Relaxed structures: P-3m1 TiSe2(0001) on Fm-3m Na2Te(111)

9 cells of TiSe2(0001) on 4 of Na2Te(111), with [2-1-10] along [10-1]; the film is strained by −4.0% and −4.0% in the plane and +2.7% along its normal. The learned potential PET-MAD placed the film on the substrate, for up to three pairs of terminations. DFT then relaxed up to 6 Å on each side of the interface, with the rest of the substrate held and the rest of the film rigid, and the same atoms of each slab alone.

The interface (40 Na, 36 Se, 20 Te and 18 Ti atoms), relaxed in r2SCAN+rVV10:
114
Lattice="10.2155 0 0 -5.1078 8.8469 0 0 0 44.8" pbc="T T F"
Na 2.556 1.477 7.104
Na 7.664 1.477 7.104
Na 0.002 5.901 7.104
Na 5.11 5.901 7.104
Te 0.004 2.951 7.973
Te 5.112 2.951 7.973
Te -2.55 7.375 7.973
Te 2.558 7.375 7.973
Na 0.007 0.006 9.073
Na 5.115 0.006 9.073
Na -2.547 4.429 9.073
Na 2.561 4.429 9.073
Na -0.004 2.945 11.136
Na 5.103 2.945 11.136
Na -2.558 7.369 11.136
Na 2.549 7.369 11.136
Te 0 0 12.184
Te 5.108 0 12.184
Te -2.554 4.423 12.184
Te 2.554 4.423 12.184
Na 2.554 1.474 13.227
Na 7.662 1.474 13.227
Na 0 5.898 13.227
Na 5.108 5.898 13.227
Na 0 0 15.312
Na 5.108 0 15.312
Na -2.554 4.423 15.312
Na 2.554 4.423 15.312
Te 2.554 1.474 16.355
Te 7.662 1.474 16.355
Te 0 5.898 16.355
Te 5.108 5.898 16.355
Na 0 2.949 17.397
Na 5.108 2.949 17.397
Na -2.554 7.372 17.397
Na 2.554 7.372 17.397
Na 2.554 1.474 19.483
Na 7.662 1.474 19.483
Na 0 5.898 19.483
Na 5.108 5.898 19.483
Te 0 2.949 20.525
Te 5.108 2.949 20.525
Te -2.554 7.372 20.525
Te 2.554 7.372 20.525
Na -2.553 4.422 21.584
Na 2.554 4.422 21.585
Na -5.108 8.845 21.585
Na 0.001 8.845 21.586
Na -0.016 2.948 23.676
Na 5.125 2.949 23.676
Na -2.554 7.343 23.677
Na 2.554 7.363 23.672
Te 2.555 4.423 24.701
Te 7.664 4.412 24.74
Te 0.01 8.83 24.704
Te 5.1 8.83 24.703
Na 2.555 1.463 25.57
Na 7.666 1.444 25.827
Na 0.02 5.892 25.827
Na 5.096 5.892 25.826
Se 5.958 1.447 28.445
Se 9.375 1.446 28.444
Se 0.86 4.392 28.443
Se 4.259 4.393 28.445
Se 2.558 7.346 28.425
Se -0.849 7.351 28.445
Se 5.967 7.351 28.445
Se 2.561 1.447 28.466
Se 7.666 4.397 28.458
Ti 0.854 2.433 30.033
Ti 4.277 2.432 30.037
Ti 7.674 2.435 30.031
Ti -0.846 5.37 30.031
Ti 2.569 5.381 30.029
Ti 5.978 5.37 30.033
Ti -2.543 8.312 30.037
Ti 0.869 8.321 30.03
Ti 4.267 8.322 30.029
Se 0.866 0.454 31.599
Se 4.278 0.455 31.598
Se 7.68 0.454 31.605
Se -0.832 3.406 31.613
Se 2.572 3.409 31.599
Se 5.979 3.406 31.617
Se -2.534 6.354 31.616
Se 0.872 6.356 31.605
Se 4.272 6.356 31.608
Se -0.811 1.436 34.684
Se 2.594 1.436 34.684
Se 6 1.436 34.684
Se -2.513 4.385 34.684
Se 0.892 4.385 34.684
Se 4.297 4.385 34.684
Se -4.216 7.334 34.684
Se -0.811 7.334 34.684
Se 2.594 7.334 34.684
Ti 0.887 2.407 36.256
Ti 4.293 2.407 36.256
Ti 7.698 2.407 36.256
Ti -0.815 5.356 36.256
Ti 2.59 5.356 36.256
Ti 5.995 5.356 36.256
Ti -2.518 8.305 36.256
Ti 0.887 8.305 36.256
Ti 4.293 8.305 36.256
Se 0.893 0.451 37.828
Se 4.298 0.451 37.828
Se 7.703 0.451 37.828
Se -0.81 3.4 37.828
Se 2.595 3.4 37.828
Se 6 3.4 37.828
Se -2.513 6.349 37.828
Se 0.893 6.349 37.828
Se 4.298 6.349 37.828

The strained slab of P-3m1 TiSe2(0001) alone (36 Se and 18 Ti atoms), relaxed in r2SCAN+rVV10:
54
Lattice="10.2155 0 0 -5.1078 8.8469 0 0 0 22.4" pbc="T T F"
Se 2.55 1.441 6.532
Se 5.955 1.44 6.532
Se 9.36 1.441 6.532
Se 0.847 4.39 6.532
Se 4.252 4.389 6.532
Se 7.657 4.389 6.532
Se -0.857 7.338 6.532
Se 2.549 7.339 6.532
Se 5.954 7.339 6.532
Ti 0.857 2.422 8.116
Ti 4.262 2.422 8.118
Ti 7.668 2.422 8.117
Ti -0.845 5.372 8.118
Ti 2.559 5.371 8.118
Ti 5.965 5.37 8.116
Ti -2.548 8.32 8.117
Ti 0.858 8.321 8.115
Ti 4.263 8.32 8.118
Se 0.859 0.451 9.69
Se 4.264 0.451 9.69
Se 7.669 0.45 9.69
Se -0.844 3.399 9.69
Se 2.562 3.4 9.69
Se 5.967 3.4 9.69
Se -2.545 6.349 9.69
Se 0.859 6.349 9.69
Se 4.265 6.349 9.69
Se 2.56 1.443 12.68
Se 5.965 1.443 12.68
Se 9.37 1.443 12.68
Se 0.857 4.392 12.68
Se 4.263 4.392 12.68
Se 7.668 4.392 12.68
Se -0.845 7.341 12.68
Se 2.56 7.341 12.68
Se 5.965 7.341 12.68
Ti 0.853 2.415 14.252
Ti 4.258 2.415 14.252
Ti 7.663 2.415 14.252
Ti -0.849 5.364 14.252
Ti 2.556 5.364 14.252
Ti 5.961 5.364 14.252
Ti -2.552 8.313 14.252
Ti 0.853 8.313 14.252
Ti 4.258 8.313 14.252
Se 0.858 0.458 15.824
Se 4.263 0.458 15.824
Se 7.669 0.458 15.824
Se -0.844 3.407 15.824
Se 2.561 3.407 15.824
Se 5.966 3.407 15.824
Se -2.547 6.356 15.824
Se 0.858 6.356 15.824
Se 4.263 6.356 15.824
